Relaxed crystal structures

Pt2Au2IrO5 (P4/mbm), relaxed in r2SCAN:
{"group": "P4/mbm", "cell": {"a": 8.9, "c": 3.469}, "sites": [["Pt", "4g", 0.1952, 0.6952, 0], ["Au", "4g", 0.398, 0.898, 0], ["Ir", "2b", 0, 0, 0.5], ["O", "2a", 0, 0, 0], ["O", "8j", 0.0992, 0.7927, 0.5]]}

Pt2Au2IrO5 (C2/m), relaxed in r2SCAN:
{"group": "C2/m", "cell": {"a": 28.796, "b": 3.133, "c": 6.298, "beta": 106.62}, "sites": [["Pt", "2a", 0, 0, 0], ["Pt", "4i", 0.1958, 0, 0.0065], ["Ir", "4i", 0.4045, 0, 0.0029], ["Pt", "2d", 0.5, 0, 0.5], ["Au", "4i", 0.0902, 0, 0.4986], ["Au", "4i", 0.3086, 0, 0.4936], ["O", "4i", 0.0728, 0, 0.1554], ["O", "4i", 0.2826, 0, 0.1519], ["O", "4i", 0.4778, 0, 0.167], ["O", "4i", 0.6694, 0, 0.1592], ["O", "4i", 0.8856, 0, 0.1628]]}

Pt2Au2IrO5 (Pmn21), relaxed in r2SCAN:
{"group": "Pmn2_1", "cell": {"a": 3.141, "b": 34.852, "c": 4.589}, "sites": [["Ir", "2a", 0, 0.0319, -0.003], ["Ir", "2a", 0, 0.9048, 0], ["Pt", "2a", 0, 0.1597, -0.0019], ["Pt", "2a", 0, 0.7758, 0.003], ["Pt", "2a", 0, 0.289, 0.0183], ["Pt", "2a", 0, 0.6345, 0.2594], ["Au", "2a", 0, 0.3599, 0.2633], ["Au", "2a", 0, 0.4307, 0.9121], ["Au", "2a", 0, 0.5688, 0.9133], ["Au", "2a", 0, 0.5017, 0.5465], ["O", "2a", 0, 0.9445, 0.3019], ["O", "2a", 0, 0.9924, 0.6903], ["O", "2a", 0, 0.0714, 0.301], ["O", "2a", 0, 0.1167, 0.7091], ["O", "2a", 0, 0.8219, 0.2623], ["O", "2a", 0, 0.862, 0.7192], ["O", "2a", 0, 0.2053, 0.2661], ["O", "2a", 0, 0.242, 0.7387], ["O", "2a", 0, 0.6918, 0.2849], ["O", "2a", 0, 0.728, 0.7594]]}

Pt2Au2IrO5 (Pm), relaxed in r2SCAN:
{"group": "Pm", "cell": {"a": 68.934, "b": 3.143, "c": 4.584, "beta": 90.36}, "sites": [["Ir", "1b", 0.016, 0.5, 0.5], ["Ir", "1a", 0.0481, 0, 0.0029], ["Ir", "1b", 0.0802, 0.5, 0.5069], ["Ir", "1a", 0.1123, 0, 0.0059], ["Ir", "1a", 0.9839, 0, -0.0031], ["Ir", "1b", 0.9518, 0.5, 0.4937], ["Ir", "1a", 0.9197, 0, -0.0085], ["Ir", "1b", 0.8876, 0.5, 0.4844], ["Pt", "1b", 0.1449, 0.5, 0.5108], ["Pt", "1a", 0.1776, 0, 0.0116], ["Pt", "1b", 0.21, 0.5, 0.5151], ["Pt", "1a", 0.2425, 0, 0.0179], ["Pt", "1b", 0.2748, 0.5, 0.5231], ["Pt", "1a", 0.3077, 0, 0.0377], ["Pt", "1a", 0.855, 0, -0.017], ["Pt", "1b", 0.8223, 0.5, 0.4776], ["Pt", "1a", 0.7899, 0, -0.0252], ["Pt", "1b", 0.7574, 0.5, 0.4715], ["Pt", "1a", 0.7251, 0, -0.0295], ["Pt", "1b", 0.6922, 0.5, 0.4787], ["Pt", "1a", 0.343, 0, 0.2543], ["Pt", "1b", 0.3452, 0.5, 0.7509], ["Pt", "1b", 0.6569, 0.5, 0.6889], ["Pt", "1a", 0.6547, 0, 0.1853], ["Au", "1a", 0.3783, 0, 0.8897], ["Au", "1b", 0.3775, 0.5, 0.3891], ["Au", "1a", 0.4127, 0, 0.5238], ["Au", "1b", 0.4125, 0.5, 0.0256], ["Au", "1a", 0.4475, 0, 0.1589], ["Au", "1b", 0.4474, 0.5, 0.6594], ["Au", "1a", 0.4825, 0, 0.7945], ["Au", "1b", 0.4824, 0.5, 0.295], ["Au", "1a", 0.5174, 0, 0.4285], ["Au", "1b", 0.5174, 0.5, -0.0711], ["Au", "1a", 0.5525, 0, 0.055], ["Au", "1b", 0.5524, 0.5, 0.5545], ["Au", "1a", 0.5874, 0, 0.4412], ["Au", "1b", 0.5872, 0.5, -0.0608], ["Au", "1a", 0.6224, 0, 0.8152], ["Au", "1b", 0.6216, 0.5, 0.3157], ["O", "1a", 0.0035, 0, 0.3093], ["O", "1a", 0.0285, 0, 0.6907], ["O", "1b", 0.0356, 0.5, 0.1917], ["O", "1b", 0.0605, 0.5, 0.814], ["O", "1a", 0.0678, 0, 0.3143], ["O", "1a", 0.0923, 0, 0.7016], ["O", "1b", 0.1002, 0.5, 0.2031], ["O", "1b", 0.1233, 0.5, 0.7997], ["O", "1a", 0.1337, 0, 0.2912], ["O", "1a", 0.1545, 0, 0.7446], ["O", "1b", 0.1679, 0.5, 0.2435], ["O", "1b", 0.1867, 0.5, 0.7753], ["O", "1a", 0.2008, 0, 0.2775], ["O", "1a", 0.2191, 0, 0.7537], ["O", "1b", 0.2333, 0.5, 0.2548], ["O", "1b", 0.2513, 0.5, 0.7789], ["O", "1a", 0.2659, 0, 0.2812], ["O", "1a", 0.2833, 0, 0.763], ["O", "1b", 0.299, 0.5, 0.2787], ["O", "1b", 0.3166, 0.5, 0.7991], ["O", "1b", 0.9964, 0.5, 0.8086], ["O", "1b", 0.9714, 0.5, 0.1852], ["O", "1a", 0.9643, 0, 0.6849], ["O", "1a", 0.9394, 0, 0.3024], ["O", "1b", 0.9321, 0.5, 0.8013], ["O", "1b", 0.9076, 0.5, 0.1839], ["O", "1a", 0.8997, 0, 0.684], ["O", "1a", 0.8766, 0, 0.2761], ["O", "1b", 0.8662, 0.5, 0.7656], ["O", "1b", 0.8454, 0.5, 0.215], ["O", "1a", 0.832, 0, 0.7113], ["O", "1a", 0.8131, 0, 0.2396], ["O", "1b", 0.7991, 0.5, 0.739], ["O", "1b", 0.7808, 0.5, 0.2117], ["O", "1a", 0.7666, 0, 0.7102], ["O", "1a", 0.7486, 0, 0.2308], ["O", "1b", 0.734, 0.5, 0.7303], ["O", "1b", 0.7166, 0.5, 0.2088], ["O", "1a", 0.7009, 0, 0.7214], ["O", "1a", 0.6832, 0, 0.2384]]}

Pt2Au2IrO5 (Pmn21), no spin, relaxed in r2SCAN:
{"group": "Pmn2_1", "cell": {"a": 3.136, "b": 34.762, "c": 4.599}, "sites": [["Ir", "2a", 0, 0.0319, -0.003], ["Ir", "2a", 0, 0.9047, -0.0001], ["Pt", "2a", 0, 0.16, -0.002], ["Pt", "2a", 0, 0.7754, 0.0021], ["Pt", "2a", 0, 0.2891, 0.0116], ["Au", "2a", 0, 0.6351, 0.1868], ["Pt", "2a", 0, 0.3616, 0.1927], ["Au", "2a", 0, 0.4311, 0.8514], ["Au", "2a", 0, 0.5695, 0.8498], ["Au", "2a", 0, 0.5008, 0.4979], ["O", "2a", 0, 0.9443, 0.302], ["O", "2a", 0, 0.9925, 0.6904], ["O", "2a", 0, 0.0714, 0.3011], ["O", "2a", 0, 0.1169, 0.7088], ["O", "2a", 0, 0.8218, 0.2614], ["O", "2a", 0, 0.8619, 0.7193], ["O", "2a", 0, 0.2058, 0.2647], ["O", "2a", 0, 0.241, 0.7427], ["O", "2a", 0, 0.6947, 0.2707], ["O", "2a", 0, 0.7275, 0.7556]]}

Pt2Au2IrO5 (P2/m), relaxed in r2SCAN:
{"group": "P2/m", "cell": {"a": 6.363, "b": 3.128, "c": 25.476, "beta": 85.11}, "sites": [["Ir", "1a", 0, 0, 0], ["Ir", "1e", 0.5, 0.5, 0], ["Ir", "2m", 0.4731, 0, 0.1253], ["Pt", "2n", -0.0268, 0.5, 0.1265], ["Pt", "2m", -0.0559, 0, 0.2533], ["Pt", "2n", 0.445, 0.5, 0.2555], ["Pt", "2n", 0.0563, 0.5, 0.3705], ["Au", "2n", 0.5071, 0.5, 0.3558], ["Au", "2m", 0.275, 0, 0.4343], ["Au", "2m", 0.7537, 0, 0.4256], ["Au", "1f", 0, 0.5, 0.5], ["Au", "1h", 0.5, 0.5, 0.5], ["O", "2m", 0.3059, 0, 0.0025], ["O", "2n", 0.9649, 0.5, 0.0482], ["O", "2m", 0.7755, 0, 0.1349], ["O", "2m", 0.1694, 0, 0.1155], ["O", "2n", 0.4302, 0.5, 0.1719], ["O", "2n", 0.4997, 0.5, 0.0766], ["O", "2m", 0.248, 0, 0.2695], ["O", "2m", 0.639, 0, 0.2405], ["O", "2n", 0.894, 0.5, 0.304], ["O", "2n", 0.0032, 0.5, 0.2043]]}

Pt2Au2IrO5 (P42/mmc), relaxed in r2SCAN:
{"group": "P4_2/mmc", "cell": {"a": 3.033, "c": 29.116}, "sites": [["Ir", "2c", 0, 0.5, 0], ["Pt", "4i", 0, 0.5, 0.2029], ["Au", "4i", 0, 0.5, 0.3995], ["O", "4g", 0, 0, 0.0443], ["O", "4g", 0, 0, 0.1578], ["O", "2e", 0, 0, 0.25]]}

Pt2Au2IrO5 (Pmn21), no spin, relaxed in r2SCAN:
{"group": "Pmn2_1", "cell": {"a": 3.154, "b": 69.108, "c": 4.564}, "sites": [["Ir", "2a", 0, 0.984, 0.0019], ["Ir", "2a", 0, 0.0481, 0.0016], ["Ir", "2a", 0, 0.9198, 0.0025], ["Ir", "2a", 0, 0.1122, 0], ["Pt", "2a", 0, 0.8552, 0.0022], ["Pt", "2a", 0, 0.1774, -0.0001], ["Pt", "2a", 0, 0.7902, 0.001], ["Pt", "2a", 0, 0.2421, -0.0024], ["Pt", "2a", 0, 0.7238, 0.0494], ["Pt", "2a", 0, 0.2903, 0.9377], ["Pt", "2a", 0, 0.6753, -0.0064], ["Pt", "2a", 0, 0.3627, 0.2274], ["Au", "2a", 0, 0.6397, 0.2301], ["Au", "2a", 0, 0.3958, 0.8718], ["Au", "2a", 0, 0.604, 0.8707], ["Au", "2a", 0, 0.4302, 0.5009], ["Au", "2a", 0, 0.569, 0.5], ["Au", "2a", 0, 0.4653, 0.1289], ["Au", "2a", 0, 0.5348, 0.1273], ["Au", "2a", 0, 0.4999, 0.7509], ["O", "2a", 0, 0.0036, 0.3122], ["O", "2a", 0, 0.0285, 0.6916], ["O", "2a", 0, 0.9643, 0.6919], ["O", "2a", 0, 0.9396, 0.3113], ["O", "2a", 0, 0.0679, 0.3112], ["O", "2a", 0, 0.0922, 0.696], ["O", "2a", 0, 0.8999, 0.6974], ["O", "2a", 0, 0.8768, 0.2927], ["O", "2a", 0, 0.1338, 0.2821], ["O", "2a", 0, 0.1543, 0.7352], ["O", "2a", 0, 0.8323, 0.7328], ["O", "2a", 0, 0.8135, 0.2621], ["O", "2a", 0, 0.2006, 0.2635], ["O", "2a", 0, 0.2185, 0.7414], ["O", "2a", 0, 0.7667, 0.7398], ["O", "2a", 0, 0.7487, 0.2617], ["O", "2a", 0, 0.2673, 0.2224], ["O", "2a", 0, 0.7015, 0.7639], ["O", "2a", 0, 0.3158, 0.7353], ["O", "2a", 0, 0.3338, 0.2551]]}
